Relaxed surfaces of NbP (I41md)

Miller indices refer to the conventional cell with roughly a = 3.3 Å, c = 11.3 Å. A slab's termination, or an adsorbate's site, needn't be the most stable one. Unless it was free, the lattice is the bulk crystal's, which may come from another functional.

A (103) slab (12 Nb and 12 P atoms), relaxed in PBEsol with the first 8 atoms held:
24
Lattice="3.3205 0 0 -1.6602 7.5272 0 0 0 28.4809" pbc="T T F"
Nb 0 5.247 12.369
Nb 1.66 0.934 12.992
P 1.66 3.452 13
P 1.66 6.667 13.622
Nb 0 3.05 14.859
P 1.66 1.255 15.489
Nb 0 6.264 15.481
P 1.66 4.469 16.112
Nb 1.66 2.09 7.553
P 0 0.254 7.852
Nb 1.66 5.298 8.137
P 0 3.543 8.646
Nb 0 7.462 9.819
Nb 1.66 3.124 10.51
P 1.66 5.666 10.514
P 0 1.321 11.125
Nb 0 0.839 17.347
Nb 0 4.076 17.972
P 0 6.57 17.998
P 1.66 2.272 18.527
Nb 1.66 6.163 19.877
Nb 0 1.869 20.327
P 0 4.346 20.491
P 1.66 0.199 21.001

A (001) slab (6 Nb and 6 P atoms), relaxed in PBEsol with the first 4 atoms held:
12
Lattice="3.3205 0 0 0 3.3205 0 0 0 29.8177" pbc="T T F"
P 1.66 1.66 13.034
Nb 0 0 13.962
P 1.66 0 15.856
Nb 0 1.66 16.784
P 0 0 7.398
Nb 1.66 1.66 8.293
P 0 1.66 10.198
Nb 1.66 0 11.141
P 0 0 18.668
Nb 1.66 1.66 19.604
P 0 1.66 21.504
Nb 1.66 0 22.319

A (112) slab (14 Nb and 14 P atoms), relaxed in PBEsol with the first 12 atoms held:
28
Lattice="4.6958 0 0 0 6.1126 0 0 0 28.1434" pbc="T T F"
P 0 2.548 11.726
P 3.522 5.604 11.726
Nb 1.174 0.348 12.082
Nb 2.348 3.405 12.082
P 2.348 1.646 13.893
P 1.174 4.702 13.893
Nb 0 2.503 14.25
Nb 3.522 5.559 14.25
P 0 0.744 16.061
P 3.522 3.8 16.061
Nb 2.348 1.601 16.418
Nb 1.174 4.657 16.418
P 3.487 1.239 7.341
P 0.035 4.295 7.341
Nb 1.168 2.119 7.821
Nb 2.354 5.175 7.821
P 1.201 0.377 9.561
P 2.321 3.433 9.561
Nb 3.537 1.248 9.886
Nb 4.681 4.304 9.886
P 1.155 2.895 18.196
P 2.367 5.952 18.196
Nb 0.004 0.701 18.623
Nb 3.518 3.758 18.623
P 3.513 1.99 20.55
P 0.009 5.047 20.55
Nb 1.19 2.862 20.583
Nb 2.332 5.918 20.583

A (110) slab (14 Nb and 14 P atoms), relaxed in PBEsol:
28
Lattice="4.6958 0 0 -2.3479 5.6437 0 0 0 30.0415" pbc="T T F"
P 1.175 1.823 7.355
Nb 3.53 2.761 7.572
P -0.009 4.769 8.435
Nb -0.004 0.019 8.647
Nb 1.177 2.826 9.717
P 3.55 1.891 9.782
P 2.336 4.705 10.926
Nb -0.012 5.628 10.884
P 1.172 1.894 12.083
Nb -1.175 2.831 12.099
Nb 0 0.008 13.263
P 0.002 4.73 13.254
P 3.52 1.899 14.439
Nb 1.174 2.83 14.431
Nb 2.348 0.008 15.611
P 2.346 4.721 15.602
P 1.176 1.908 16.788
Nb -1.174 2.83 16.779
Nb -0.001 0.009 17.942
P -0.002 4.716 17.958
P 3.51 1.884 19.116
Nb 1.162 2.806 19.158
Nb 2.351 0.004 20.324
P 2.377 4.713 20.259
Nb -1.178 2.84 21.395
P 1.165 1.948 21.606
Nb 2.356 5.583 22.47
P 0.001 4.645 22.687

A (105) slab (14 Nb and 14 P atoms), relaxed in PBEsol with the first 12 atoms held:
28
Lattice="3.3205 0 0 -1.6602 10.038 0 0 0 26.6137" pbc="T T F"
Nb 1.66 4.545 11.124
P 0 2.65 11.289
Nb 0 8.877 11.59
P 1.66 6.982 11.756
Nb 1.66 1.799 12.991
P 1.66 9.942 13.156
Nb 0 6.131 13.457
P 1.66 4.236 13.623
Nb 0 9.091 14.858
P 1.66 7.196 15.023
Nb 0 3.385 15.324
P 1.66 1.49 15.49
P 0 8.226 7.543
Nb 1.66 9.98 7.555
P 0 2.407 7.9
Nb 1.66 4.243 8.007
Nb 1.66 7.326 9.247
P 0 5.408 9.408
Nb 1.66 1.629 9.709
P 1.66 9.768 9.937
Nb 0 6.359 16.746
P 1.66 4.465 16.843
Nb 0 0.668 17.217
P 0 8.775 17.379
Nb 0 3.627 18.484
P 1.66 1.831 18.729
Nb 1.66 7.825 18.948
P 0 6.017 19.254

A (107) slab (16 Nb and 16 P atoms), relaxed in PBEsol with the first 14 atoms held:
32
Lattice="3.3205 0 0 -1.6602 12.9195 0 0 0 25.406" pbc="T T F"
Nb 1.66 12.136 10.401
P 1.66 3.031 10.654
Nb 0 4.93 10.763
P 0 7.25 11.742
Nb 1.66 9.149 11.851
P 1.66 0.044 12.104
Nb 0 1.943 12.214
P 0 4.263 13.192
Nb 1.66 6.162 13.302
P 0 9.976 13.555
Nb 1.66 11.875 13.664
P 0 1.276 14.643
Nb 1.66 3.175 14.752
P 0 6.989 15.005
P 1.66 3.382 7.486
Nb 0 5.137 7.655
P 1.66 9.068 7.741
Nb 0 10.809 8.002
P 1.66 0.246 8.741
Nb 0 2.178 8.952
P 1.66 6.054 9.225
Nb 0 7.95 9.309
P 0 10.248 10.336
Nb 1.66 8.899 15.148
P 1.66 11.199 16.116
Nb 1.66 0.217 16.223
P 0 4.084 16.424
Nb 1.66 5.942 16.525
Nb 0 10.04 17.531
P 1.66 8.207 17.595
Nb 1.66 2.923 17.828
P 0 1.162 17.851

A (114) slab (14 Nb and 14 P atoms), relaxed in PBEsol with the first 12 atoms held:
28
Lattice="4.6958 0 0 2.3479 7.3418 0 0 0 26.8203" pbc="T T F"
Nb 2.348 4.336 11
P 3.522 6.543 11.308
Nb 5.87 7.256 11.902
P 2.348 2.121 12.211
Nb 4.696 2.835 12.805
P 5.87 5.041 13.113
Nb 3.522 5.755 13.707
P 4.696 0.619 14.016
Nb 2.348 1.333 14.609
P 3.522 3.539 14.918
Nb 5.87 4.253 15.512
P 4.696 6.459 15.821
P 1.204 2.273 7.622
Nb 0.363 0.002 7.703
Nb 3.564 2.877 8.362
P 2.303 5.016 8.507
Nb 4.645 5.819 9.215
P 3.548 0.649 9.482
Nb 1.201 1.407 10.066
P 4.681 3.619 10.411
Nb 2.327 7.165 16.433
P 1.141 2.022 16.684
Nb 3.528 2.745 17.358
P 2.351 4.947 17.66
Nb 4.685 5.661 18.129
P 3.429 0.495 18.648
Nb 1.058 1.274 18.97
P 5.205 3.536 19.21

A (102) slab (16 Nb and 16 P atoms), relaxed in PBEsol with the first 12 atoms held:
32
Lattice="3.3205 0 0 0 13.0961 0 0 0 26.2275" pbc="T T F"
P 0 0.694 11.683
P 0 10.516 11.683
Nb 0 4.769 12.154
Nb 0 8.043 12.154
P 1.66 3.127 13.114
P 1.66 6.401 13.114
Nb 1.66 0.653 13.585
Nb 1.66 10.475 13.585
P 0 8.833 14.545
P 0 12.107 14.545
Nb 0 3.085 15.015
Nb 0 6.359 15.015
P 1.66 6.288 7.303
Nb 1.66 4.014 7.963
Nb 1.66 0.71 8.058
P 0 12.08 8.683
P 0 2.354 8.828
Nb 0 6.414 9.238
Nb 0 9.727 9.426
P 1.66 4.806 10.249
P 1.66 8.08 10.204
Nb 1.66 2.321 10.724
Nb 1.66 12.159 10.676
P 1.66 4.713 15.915
P 1.66 1.44 15.971
Nb 1.66 12.073 16.41
Nb 1.66 8.771 16.488
P 0 10.5 17.309
P 0 7.084 17.442
Nb 0 1.45 17.779
Nb 0 4.598 17.75
P 1.66 3.037 18.713
